Relaxed structures from a DFT study of the Al adatom on Al-terminated D513 Cu2Al3(0001)

They can include metastable forms and reference structures, such as a clean host or a free molecule. Learned potentials proposed many of the starting structures, and made any amorphous part.

The clean face (6 Al and 4 Cu atoms), relaxed in r2SCAN with the first 4 atoms held:
10
Lattice="4.1017 0 0 2.0509 3.5522 0 0 0 24" pbc="T T F"
Cu 2.051 1.184 6.5
Al 0 0 7.297
Cu 4.102 2.368 8.094
Al 2.051 1.184 9.045
Al 4.102 2.368 10.641
Cu 2.051 1.184 11.463
Al 0 0 12.318
Al 2.051 1.184 13.975
Cu 0 0 14.79
Al 4.102 2.368 15.436

A slab (54 Al and 36 Cu atoms), relaxed in r2SCAN with the first 36 atoms held:
90
Lattice="6.1526 -10.6565 0 6.1526 10.6565 0 0 0 24" pbc="T T F"
Cu 6.153 -5.92 6.5
Cu 4.102 -2.368 6.5
Cu 8.203 -2.368 6.5
Cu 2.051 1.184 6.5
Cu 6.153 1.184 6.5
Cu 10.254 1.184 6.5
Cu 4.102 4.736 6.5
Cu 8.203 4.736 6.5
Cu 6.153 8.288 6.5
Al 4.102 -7.104 7.297
Al 2.051 -3.552 7.297
Al 6.153 -3.552 7.297
Al 0 0 7.297
Al 4.102 0 7.297
Al 8.203 0 7.297
Al 2.051 3.552 7.297
Al 6.153 3.552 7.297
Al 4.102 7.104 7.297
Cu 6.153 -8.288 8.094
Cu 4.102 -4.736 8.094
Cu 8.203 -4.736 8.094
Cu 2.051 -1.184 8.094
Cu 6.153 -1.184 8.094
Cu 10.254 -1.184 8.094
Cu 4.102 2.368 8.094
Cu 8.203 2.368 8.094
Cu 6.153 5.92 8.094
Al 6.153 -5.92 9.045
Al 4.102 -2.368 9.045
Al 8.203 -2.368 9.045
Al 2.051 1.184 9.045
Al 6.153 1.184 9.045
Al 10.254 1.184 9.045
Al 4.102 4.736 9.045
Al 8.203 4.736 9.045
Al 6.153 8.288 9.045
Al 6.153 -8.288 10.624
Al 4.102 -4.736 10.624
Al 8.203 -4.736 10.624
Al 2.051 -1.184 10.624
Al 6.153 -1.184 10.624
Al 10.254 -1.184 10.624
Al 4.102 2.368 10.624
Al 8.203 2.368 10.624
Al 6.153 5.92 10.624
Cu 6.153 -5.92 11.461
Cu 4.102 -2.368 11.461
Cu 8.203 -2.368 11.461
Cu 2.051 1.184 11.461
Cu 6.153 1.184 11.461
Cu 10.254 1.184 11.461
Cu 4.102 4.736 11.461
Cu 8.203 4.736 11.461
Cu 6.153 8.288 11.461
Al 4.102 -7.104 12.322
Al 2.051 -3.552 12.322
Al 6.153 -3.552 12.322
Al 0 0 12.322
Al 4.102 0 12.322
Al 8.203 0 12.322
Al 2.051 3.552 12.322
Al 6.153 3.552 12.322
Al 4.102 7.104 12.322
Al 6.153 -5.92 13.965
Al 4.102 -2.368 13.965
Al 8.203 -2.368 13.965
Al 2.051 1.184 13.965
Al 6.153 1.184 13.965
Al 10.254 1.184 13.965
Al 4.102 4.736 13.965
Al 8.203 4.736 13.965
Al 6.153 8.288 13.965
Cu 4.102 -7.104 14.783
Cu 2.051 -3.552 14.783
Cu 6.153 -3.552 14.783
Cu 0 0 14.783
Cu 4.102 0 14.783
Cu 8.203 0 14.783
Cu 2.051 3.552 14.783
Cu 6.153 3.552 14.783
Cu 4.102 7.104 14.783
Al 6.153 -8.288 15.43
Al 4.102 -4.736 15.43
Al 8.203 -4.736 15.43
Al 2.051 -1.184 15.43
Al 6.153 -1.184 15.43
Al 10.254 -1.184 15.43
Al 4.102 2.368 15.43
Al 8.203 2.368 15.43
Al 6.153 5.92 15.43

A slab (55 Al and 36 Cu atoms), relaxed in r2SCAN with the first 36 atoms held:
91
Lattice="6.1526 -10.6565 0 6.1526 10.6565 0 0 0 24" pbc="T T F"
Cu 6.153 -5.92 6.5
Cu 4.102 -2.368 6.5
Cu 8.203 -2.368 6.5
Cu 2.051 1.184 6.5
Cu 6.153 1.184 6.5
Cu 10.254 1.184 6.5
Cu 4.102 4.736 6.5
Cu 8.203 4.736 6.5
Cu 6.153 8.288 6.5
Al 4.102 -7.104 7.297
Al 2.051 -3.552 7.297
Al 6.153 -3.552 7.297
Al 0 0 7.297
Al 4.102 0 7.297
Al 8.203 0 7.297
Al 2.051 3.552 7.297
Al 6.153 3.552 7.297
Al 4.102 7.104 7.297
Cu 6.153 -8.288 8.094
Cu 4.102 -4.736 8.094
Cu 8.203 -4.736 8.094
Cu 2.051 -1.184 8.094
Cu 6.153 -1.184 8.094
Cu 10.254 -1.184 8.094
Cu 4.102 2.368 8.094
Cu 8.203 2.368 8.094
Cu 6.153 5.92 8.094
Al 6.153 -5.92 9.045
Al 4.102 -2.368 9.045
Al 8.203 -2.368 9.045
Al 2.051 1.184 9.045
Al 6.153 1.184 9.045
Al 10.254 1.184 9.045
Al 4.102 4.736 9.045
Al 8.203 4.736 9.045
Al 6.153 8.288 9.045
Al 6.137 -8.28 10.621
Al 4.104 -4.735 10.633
Al 8.204 -4.731 10.622
Al 2.051 -1.202 10.621
Al 6.157 -1.187 10.622
Al 10.25 -1.187 10.622
Al 4.117 2.377 10.621
Al 8.203 2.365 10.633
Al 6.15 5.922 10.634
Cu 2.051 1.184 11.401
Cu 8.204 4.736 11.449
Cu 6.156 -5.92 11.469
Cu 4.103 -2.365 11.469
Cu 8.203 -2.368 11.456
Cu 6.151 1.181 11.469
Cu 10.256 1.181 11.469
Cu 4.098 4.736 11.469
Cu 6.151 8.291 11.469
Al 8.204 -7.091 12.298
Al 6.158 -3.549 12.322
Al 10.249 -3.549 12.322
Al 4.114 -0.007 12.298
Al 8.203 -0.006 12.322
Al 12.293 -0.007 12.298
Al 6.16 3.556 12.315
Al 10.247 3.556 12.315
Al 8.203 7.096 12.315
Al 2.051 1.184 13.737
Al 8.203 -2.368 13.947
Al 8.204 4.736 13.943
Al 6.149 -5.922 13.97
Al 4.098 -2.371 13.97
Al 6.153 1.189 13.97
Al 10.254 1.188 13.97
Al 4.106 4.734 13.97
Al 6.156 8.286 13.97
Cu 6.149 -3.554 14.79
Cu 0.055 0.032 14.828
Cu 4.047 0.032 14.828
Cu 8.203 0.004 14.79
Cu 2.051 3.489 14.828
Cu 6.18 3.568 14.783
Cu 10.227 3.568 14.783
Cu 4.105 7.103 14.79
Cu 8.203 7.073 14.784
Al 4.098 -4.738 15.448
Al 8.204 -4.721 15.412
Al 6.166 -1.192 15.412
Al 10.241 -1.192 15.412
Al 8.203 2.373 15.448
Al 6.156 5.918 15.448
Al 6.054 -8.232 15.452
Al 2.051 -1.298 15.452
Al 4.201 2.425 15.452
Al 2.051 1.184 16.338

A slab (55 Al and 36 Cu atoms), relaxed in r2SCAN with the first 36 atoms held:
91
Lattice="6.1526 -10.6565 0 6.1526 10.6565 0 0 0 24" pbc="T T F"
Cu 6.153 -5.92 6.5
Cu 4.102 -2.368 6.5
Cu 8.203 -2.368 6.5
Cu 2.051 1.184 6.5
Cu 6.153 1.184 6.5
Cu 10.254 1.184 6.5
Cu 4.102 4.736 6.5
Cu 8.203 4.736 6.5
Cu 6.153 8.288 6.5
Al 4.102 -7.104 7.297
Al 2.051 -3.552 7.297
Al 6.153 -3.552 7.297
Al 0 0 7.297
Al 4.102 0 7.297
Al 8.203 0 7.297
Al 2.051 3.552 7.297
Al 6.153 3.552 7.297
Al 4.102 7.104 7.297
Cu 6.153 -8.288 8.094
Cu 4.102 -4.736 8.094
Cu 8.203 -4.736 8.094
Cu 2.051 -1.184 8.094
Cu 6.153 -1.184 8.094
Cu 10.254 -1.184 8.094
Cu 4.102 2.368 8.094
Cu 8.203 2.368 8.094
Cu 6.153 5.92 8.094
Al 6.153 -5.92 9.045
Al 4.102 -2.368 9.045
Al 8.203 -2.368 9.045
Al 2.051 1.184 9.045
Al 6.153 1.184 9.045
Al 10.254 1.184 9.045
Al 4.102 4.736 9.045
Al 8.203 4.736 9.045
Al 6.153 8.288 9.045
Al 6.137 -8.28 10.621
Al 4.104 -4.735 10.633
Al 8.203 -4.731 10.622
Al 2.051 -1.202 10.621
Al 6.157 -1.187 10.622
Al 10.25 -1.187 10.622
Al 4.117 2.377 10.621
Al 8.203 2.365 10.633
Al 6.15 5.922 10.633
Cu 2.051 1.184 11.401
Cu 8.203 4.736 11.449
Cu 6.156 -5.92 11.469
Cu 4.103 -2.365 11.469
Cu 8.203 -2.368 11.456
Cu 6.151 1.181 11.469
Cu 10.256 1.181 11.469
Cu 4.098 4.736 11.469
Cu 6.151 8.292 11.469
Al 8.203 -7.091 12.298
Al 6.158 -3.549 12.322
Al 10.249 -3.549 12.322
Al 4.113 -0.007 12.298
Al 8.203 -0.006 12.322
Al 12.293 -0.007 12.298
Al 6.16 3.556 12.315
Al 10.247 3.556 12.315
Al 8.203 7.096 12.315
Al 2.051 1.184 13.737
Al 8.203 -2.368 13.947
Al 8.203 4.736 13.943
Al 6.149 -5.922 13.97
Al 4.098 -2.37 13.97
Al 6.153 1.189 13.97
Al 10.254 1.189 13.97
Al 4.106 4.734 13.97
Al 6.157 8.286 13.97
Cu 6.149 -3.554 14.79
Cu 0.054 0.032 14.828
Cu 4.047 0.032 14.828
Cu 8.203 0.004 14.79
Cu 2.051 3.489 14.828
Cu 6.18 3.568 14.783
Cu 10.227 3.568 14.783
Cu 4.105 7.103 14.79
Cu 8.203 7.073 14.783
Al 4.098 -4.738 15.448
Al 8.203 -4.721 15.412
Al 6.166 -1.192 15.412
Al 10.241 -1.192 15.412
Al 8.203 2.373 15.449
Al 6.157 5.918 15.449
Al 6.054 -8.231 15.453
Al 2.051 -1.298 15.453
Al 4.2 2.425 15.453
Al 2.051 1.184 16.338
